Relaxed surfaces of Mo2B (I4/m)

Miller indices refer to the conventional cell with roughly a = 5.5 Å, c = 4.7 Å. A slab's termination, or an adsorbate's site, needn't be the most stable one. Unless it was free, the lattice is the bulk crystal's, which may come from another functional.

A (101) slab (8 B and 16 Mo atoms), relaxed in r2SCAN:
24
Lattice="4.5827 0 0 -1.2247 4.416 0 0 0 27.8186" pbc="T T F"
Mo 3.034 2.473 7.468
B 0.747 2.896 7.764
Mo 0.734 0.609 7.944
Mo 3.023 0.079 9.073
B 1.729 2.162 9.289
Mo -0.503 2.627 9.722
Mo 0.819 0.619 10.884
B 3.159 1.084 11.342
Mo 1.907 3.169 11.458
Mo -0.374 2.641 12.755
B 4.19 0.307 12.857
Mo 1.951 0.769 13.324
Mo 2.039 3.166 14.495
B -0.199 3.628 14.962
Mo -0.218 1.294 15.064
Mo 2.083 0.766 16.361
B 0.832 2.851 16.476
Mo 3.171 3.316 16.934
Mo -0.089 1.308 18.096
B 2.262 1.773 18.529
Mo 0.967 3.856 18.745
Mo 3.256 3.326 19.875
B 3.243 1.039 20.054
Mo 0.957 1.462 20.351

A (001) slab (10 B and 20 Mo atoms), relaxed in r2SCAN with the first 12 atoms held:
30
Lattice="5.5477 0 0 0 5.5477 0 0 0 25.4284" pbc="T T F"
Mo 1.871 0.988 11.031
Mo 4.56 1.871 11.031
Mo 0.988 3.677 11.031
Mo 3.677 4.56 11.031
B 0 0 12.028
B 2.774 2.774 12.403
Mo 3.762 0.903 13.4
Mo 0.903 1.786 13.4
Mo 4.644 3.762 13.4
Mo 1.786 4.644 13.4
B 2.774 2.774 14.397
B 0 0 14.772
B 0 0 8.012
B 2.774 2.774 7.971
Mo 3.713 0.935 8.691
Mo 0.935 1.834 8.691
Mo 4.613 3.713 8.691
Mo 1.834 4.613 8.691
B 2.774 2.774 9.807
B 0 0 9.955
Mo 1.865 1.007 15.788
Mo 4.541 1.865 15.788
Mo 1.007 3.683 15.788
Mo 3.683 4.541 15.788
B 0 0 16.744
B 2.774 2.774 17.261
Mo 3.814 0.85 18.06
Mo 0.85 1.734 18.06
Mo 4.698 3.814 18.06
Mo 1.734 4.698 18.06

A (211) slab (10 B and 20 Mo atoms), relaxed in r2SCAN:
30
Lattice="4.5827 0 0 -0.9085 7.2389 0 0 0 24.2967" pbc="T T F"
B 1.801 4.663 7.428
Mo 0.533 0.948 7.632
Mo -0.484 5.14 7.757
Mo 3.006 2.685 7.865
B 0.796 3.266 7.868
Mo 1.877 6.868 8.053
B 3.847 1.143 9.519
Mo 1.749 4.658 9.699
Mo 1.594 1.688 9.862
Mo -0.427 6.421 9.963
Mo 4.048 3.447 10.233
B 1.904 6.968 10.377
B 0.508 4.965 11.717
Mo 3.892 1.241 11.824
Mo 2.861 5.471 12.097
Mo 1.722 3.032 12.2
Mo 1.599 0.024 12.473
B 4.074 3.538 12.58
B 2.678 1.535 13.919
Mo 0.534 5.056 14.063
Mo 0.427 2.082 14.334
Mo 2.988 6.816 14.435
Mo 2.834 3.845 14.598
B 1.644 0.121 14.778
Mo 2.706 1.635 16.244
B 3.786 5.237 16.429
Mo 1.577 5.818 16.432
Mo 0.484 3.363 16.54
Mo 0.376 0.316 16.665
B 2.782 3.84 16.869

A (110) slab (8 B and 16 Mo atoms), relaxed in r2SCAN with the first 9 atoms held:
24
Lattice="4.5827 0 0 -2.1332 4.0559 0 0 0 28.9939" pbc="T T F"
Mo 2.955 0.983 12.61
B 0.709 1.174 13.234
B 1.74 2.881 13.234
Mo -0.506 3.073 13.858
Mo 4.048 0.323 15.136
Mo 1.759 1.705 15.255
Mo -0.403 3.011 16.533
B 0.515 0.853 17.157
B 1.934 3.202 17.157
Mo 4.016 0.342 7.481
Mo 1.775 1.696 7.576
Mo -0.412 3.017 8.491
B 0.528 0.861 9.353
B 1.933 3.188 9.353
Mo 2.852 1.045 9.951
Mo 0.668 2.364 11.219
Mo -1.579 3.721 11.316
Mo 2.864 1.038 17.812
Mo 0.682 2.356 18.978
Mo -1.605 3.737 19.234
Mo 2.997 0.958 20.498
B 0.733 1.306 21.03
B 1.635 2.799 21.03
Mo -0.586 3.122 21.514

A (310) slab (12 B and 24 Mo atoms), relaxed in r2SCAN:
36
Lattice="4.7382 0 0 -2.3691 8.7717 0 0 0 24.0431" pbc="T T F"
Mo 2.369 5.534 7.437
Mo 2.369 8.458 7.495
B 0.859 1.776 7.759
B 3.88 1.776 7.759
Mo 0 3.856 8.092
Mo 0 6.607 8.081
Mo 2.369 0.359 8.837
Mo 2.369 3.091 8.918
B 1.418 5.245 9.432
B 3.321 5.245 9.432
Mo 2.369 7.38 9.694
Mo 0 1.384 9.867
Mo 0 3.836 10.804
Mo 0 6.682 10.792
B -0.952 8.764 11.104
B 0.952 8.764 11.103
Mo 2.369 2.079 11.428
Mo 2.37 4.897 11.481
Mo 0 1.429 12.615
Mo 2.369 7.383 12.562
B 0.952 3.516 12.939
B 3.786 3.516 12.94
Mo 0 8.444 13.239
Mo 0 5.598 13.251
Mo 2.369 2.124 14.176
Mo 2.369 4.9 14.349
B -1.418 7.035 14.611
B 1.418 7.035 14.611
Mo 0 0.418 15.125
Mo 0 3.149 15.206
Mo 0 5.673 15.962
Mo 0 8.424 15.951
B 1.51 1.732 16.284
B 3.227 1.732 16.284
Mo 2.369 3.822 16.548
Mo 2.369 6.746 16.606

A (103) slab (14 B and 28 Mo atoms), relaxed in r2SCAN:
42
Lattice="5.5477 0 0 -2.7738 8.6522 0 0 0 24.8144" pbc="T T F"
Mo 0.956 3.545 7.598
Mo 3.757 4.379 7.757
B 2.767 8.117 7.902
Mo 1.819 6.156 8.179
Mo -0.957 7.053 8.394
B 2.768 2.339 8.468
Mo 3.741 0.275 8.824
Mo 0.972 1.088 9.022
B -0.002 5.022 8.975
Mo -0.9 2.932 9.652
B 2.772 7.656 9.743
Mo 1.801 3.819 9.941
B 2.772 1.744 10.387
Mo 3.742 5.588 10.385
Mo 0.931 6.452 10.622
Mo -0.936 8.301 11.117
Mo 4.577 0.467 11.346
B -0.011 4.339 11.41
Mo 0.964 2.235 11.892
B 2.777 7.075 11.974
Mo 3.694 3.091 12.148
Mo 1.853 4.986 12.667
B 2.77 1.001 12.84
Mo -0.964 5.842 12.923
B 0.011 3.738 13.405
Mo 0.971 7.609 13.468
Mo -1.838 8.428 13.698
Mo 4.616 1.625 14.193
Mo 1.806 2.488 14.429
B 2.776 6.332 14.427
Mo 3.747 4.257 14.874
B 2.776 0.421 15.071
Mo 0.9 5.144 15.162
B 0.002 3.055 15.839
Mo -0.972 6.989 15.792
Mo 1.807 7.802 15.991
B 2.78 5.737 16.346
Mo 0.957 1.023 16.421
Mo 3.729 1.92 16.636
B 0.007 8.612 16.913
Mo 1.791 3.698 17.058
Mo -0.956 4.531 17.217

A (112) slab (12 B and 24 Mo atoms), relaxed in r2SCAN:
36
Lattice="4.5827 0 0 0 7.8456 0 0 0 26.1024" pbc="T T F"
Mo 0.814 1.945 7.482
B 1.881 3.884 8.019
Mo 4.163 4.49 8.104
Mo 4.255 7.239 8.087
B 1.984 0.034 8.2
Mo 3.07 1.996 8.666
Mo 1.916 5.836 9.171
B 2.951 7.843 9.874
Mo 0.792 3.278 10.038
Mo 0.729 0.616 10.069
B 3.106 3.922 10.132
Mo 4.218 5.924 10.657
Mo 3.136 1.91 11.345
B 4.188 3.934 11.916
Mo 2.053 7.204 12.001
Mo 1.956 4.564 12.053
B 4.377 7.835 12.2
Mo 0.85 2.015 12.731
Mo 4.365 5.831 13.371
B 0.839 0.01 13.903
Mo 3.259 3.281 14.049
Mo 3.162 0.641 14.102
B 1.027 3.912 14.186
Mo 2.08 5.936 14.757
Mo 0.997 1.922 15.446
B 2.109 3.924 15.97
Mo 4.487 7.229 16.033
Mo 4.423 4.567 16.064
B 2.265 0.002 16.229
Mo 3.3 2.009 16.931
Mo 2.145 5.85 17.436
B 3.231 7.812 17.902
Mo 0.961 0.607 18.015
Mo 1.053 3.356 17.999
B 3.334 3.961 18.083
Mo 4.402 5.901 18.62

A (100) slab (20 B and 40 Mo atoms), relaxed in r2SCAN:
60
Lattice="7.2957 0 0 1.1413 7.2059 0 0 0 28.4492" pbc="T T F"
B 4.785 2.945 7.572
B 3.66 4.263 7.57
Mo 4.436 0.64 8.282
Mo 1.33 4.278 8.282
Mo 5.653 4.829 8.348
Mo 1.377 1.176 8.435
Mo 6.413 2.376 9.029
Mo 3.35 5.959 9.029
Mo 3.346 2.858 9.231
Mo 7.717 6.591 9.155
B 3.036 0.691 10.079
B 1.159 2.892 10.082
B 7.232 4.348 10.066
B 5.425 6.461 10.065
Mo 0.782 0.666 10.916
Mo 4.951 4.228 10.928
Mo 5.094 1.225 11.043
Mo 2.007 4.839 11.048
Mo 7.025 6 11.834
Mo 2.795 2.386 11.866
Mo 7.099 2.969 11.944
Mo 4.045 6.549 11.941
B 6.671 0.755 12.827
B 4.855 2.852 12.834
B 3.573 4.355 12.837
B 1.795 6.465 12.83
Mo 4.408 0.641 13.733
Mo 1.324 4.253 13.743
Mo 1.425 1.212 13.826
Mo 5.639 4.82 13.806
Mo 6.441 2.391 14.624
Mo 3.368 5.989 14.643
Mo 3.458 2.962 14.716
Mo 7.684 6.556 14.706
B 3.011 0.751 15.615
B 1.195 2.847 15.622
B 7.213 4.344 15.619
B 5.435 6.454 15.612
Mo 0.767 0.634 16.505
Mo 4.963 4.26 16.509
Mo 5.072 1.217 16.583
Mo 1.983 4.809 16.615
Mo 2.772 2.378 17.406
Mo 7 5.97 17.401
Mo 7.085 2.937 17.533
Mo 4.057 6.58 17.521
B 6.708 0.711 18.367
B 4.83 2.912 18.37
B 3.583 4.347 18.384
B 1.776 6.461 18.384
Mo 4.52 0.745 19.218
Mo 1.29 4.218 19.294
Mo 1.454 1.227 19.42
Mo 5.658 4.85 19.42
Mo 6.49 2.427 20.014
Mo 3.354 5.98 20.101
Mo 3.43 2.963 20.167
Mo 7.678 6.53 20.167
B 3.081 0.658 20.877
B 5.348 6.546 20.879

A (121) slab (10 B and 20 Mo atoms), relaxed in r2SCAN:
30
Lattice="4.5827 0 0 0.9085 7.2389 0 0 0 24.6446" pbc="T T F"
B 1.261 6.606 7.508
Mo 2.836 2.557 7.643
Mo 3.628 6.746 7.894
Mo 0.584 4.411 7.998
Mo 0.524 1.382 8.317
B 2.932 4.555 8.585
B 3.892 3.151 9.496
Mo 1.593 6.251 9.744
Mo 2.936 0.916 10.062
Mo 1.641 3.3 10.132
Mo 3.902 5.216 10.564
B 0.7 1.143 10.74
B 2.653 6.951 11.684
Mo 4.047 2.892 11.883
Mo 1.727 4.78 12.336
Mo 4.989 7.132 12.308
Mo 1.761 1.781 12.761
B 4.063 4.961 12.96
B 0.525 3.53 13.904
Mo 2.814 6.696 14.081
Mo 4.167 1.373 14.512
Mo 2.872 3.757 14.583
Mo 5.122 5.661 14.901
B 1.915 1.522 15.148
B 2.876 0.118 16.06
Mo 0.7 3.291 16.327
Mo 0.641 0.262 16.646
Mo 3.088 5.166 16.751
Mo 2.971 2.116 17.002
B 0.873 5.306 17.137

A (332) slab (18 B and 36 Mo atoms), relaxed in r2SCAN:
54
Lattice="7.8456 0 0 0 8.118 0 0 0 23.9196" pbc="T T F"
Mo 5.815 0.333 7.394
Mo 7.169 3.102 7.489
B 7.708 7.364 7.527
Mo 4.645 3.15 7.647
Mo 5.979 5.769 7.553
B 4.016 6.985 7.566
B 3.813 5.306 8.117
Mo 1.879 6.514 8.413
Mo 3.33 0.904 8.471
Mo 0.598 1.006 8.581
Mo 2.061 3.654 8.557
B 0.067 4.882 8.629
Mo 5.937 1.543 9.646
B 0.003 3.127 9.596
Mo 5.829 4.29 9.67
Mo 7.184 6.934 9.696
B 3.936 2.743 9.801
Mo 4.57 7.014 9.775
B 3.914 1.017 10.72
Mo 3.29 4.893 10.697
Mo 1.894 2.203 10.785
Mo 1.991 7.606 10.769
B 0.01 0.703 10.924
Mo 0.668 4.952 10.879
Mo 5.832 0.128 11.916
Mo 7.236 2.819 11.901
B 0.027 7.06 11.895
Mo 4.532 2.868 12.019
Mo 5.936 5.559 12.003
B 3.895 6.744 12.025
Mo 3.255 0.735 13.04
B 3.913 4.983 12.995
Mo 2.029 3.484 13.135
Mo 0.633 0.793 13.223
B 0.008 4.669 13.199
Mo 1.932 6.199 13.151
B 7.832 2.944 14.118
Mo 7.198 6.791 14.144
Mo 5.94 1.397 14.249
Mo 4.585 6.871 14.224
B 3.919 2.56 14.324
Mo 5.832 4.144 14.274
B 3.856 0.804 15.291
Mo 3.325 4.681 15.339
Mo 1.862 2.033 15.362
Mo 0.593 4.783 15.448
Mo 2.044 7.291 15.507
B 0.11 0.381 15.802
Mo 7.124 2.537 16.272
Mo 4.599 2.584 16.431
B 4.061 6.44 16.393
B 7.752 6.819 16.353
Mo 5.79 8.036 16.366
Mo 5.953 5.354 16.526

A (111) slab (14 B and 28 Mo atoms), relaxed in r2SCAN:
42
Lattice="7.2957 0 0 3.0772 6.615 0 0 0 24.9166" pbc="T T F"
B 7.896 5.14 7.495
Mo 8.2 2.852 7.673
Mo 6.311 0.218 7.992
Mo 5.171 2.482 8.128
B 6.564 4.344 8.259
Mo 6.566 6.593 8.415
B 1.22 0.709 8.764
Mo 4.422 5.001 8.981
Mo 2.816 2.492 9.385
Mo 8.753 4.781 9.521
Mo 7.16 2.307 9.857
B 10.324 6.569 10.057
B 4.892 3.084 10.349
Mo 4.952 0.754 10.46
Mo 6.439 4.867 10.876
Mo 1.994 0.508 10.999
Mo 3.484 4.611 11.423
B 3.574 2.276 11.581
B 8.513 5.43 11.839
Mo 8.633 3.111 11.983
Mo 7.004 0.562 12.392
Mo 5.652 2.856 12.524
Mo 4.022 0.307 12.933
B 7.22 4.603 13.077
B 1.785 1.142 13.336
Mo 4.953 5.422 13.494
Mo 3.366 2.91 13.918
Mo 9.293 5.166 14.04
Mo 7.703 2.664 14.457
B 0.468 0.334 14.568
B 5.408 3.464 14.859
Mo 5.496 1.111 15.06
Mo 6.98 5.252 15.396
Mo 2.544 0.926 15.531
Mo 4.015 5.032 15.936
B 4.139 2.709 16.152
Mo 1.871 3.44 16.502
B 9.169 5.689 16.657
Mo 7.485 0.936 16.789
Mo 6.345 3.2 16.924
Mo 4.456 0.566 17.243
B 7.837 4.893 17.422
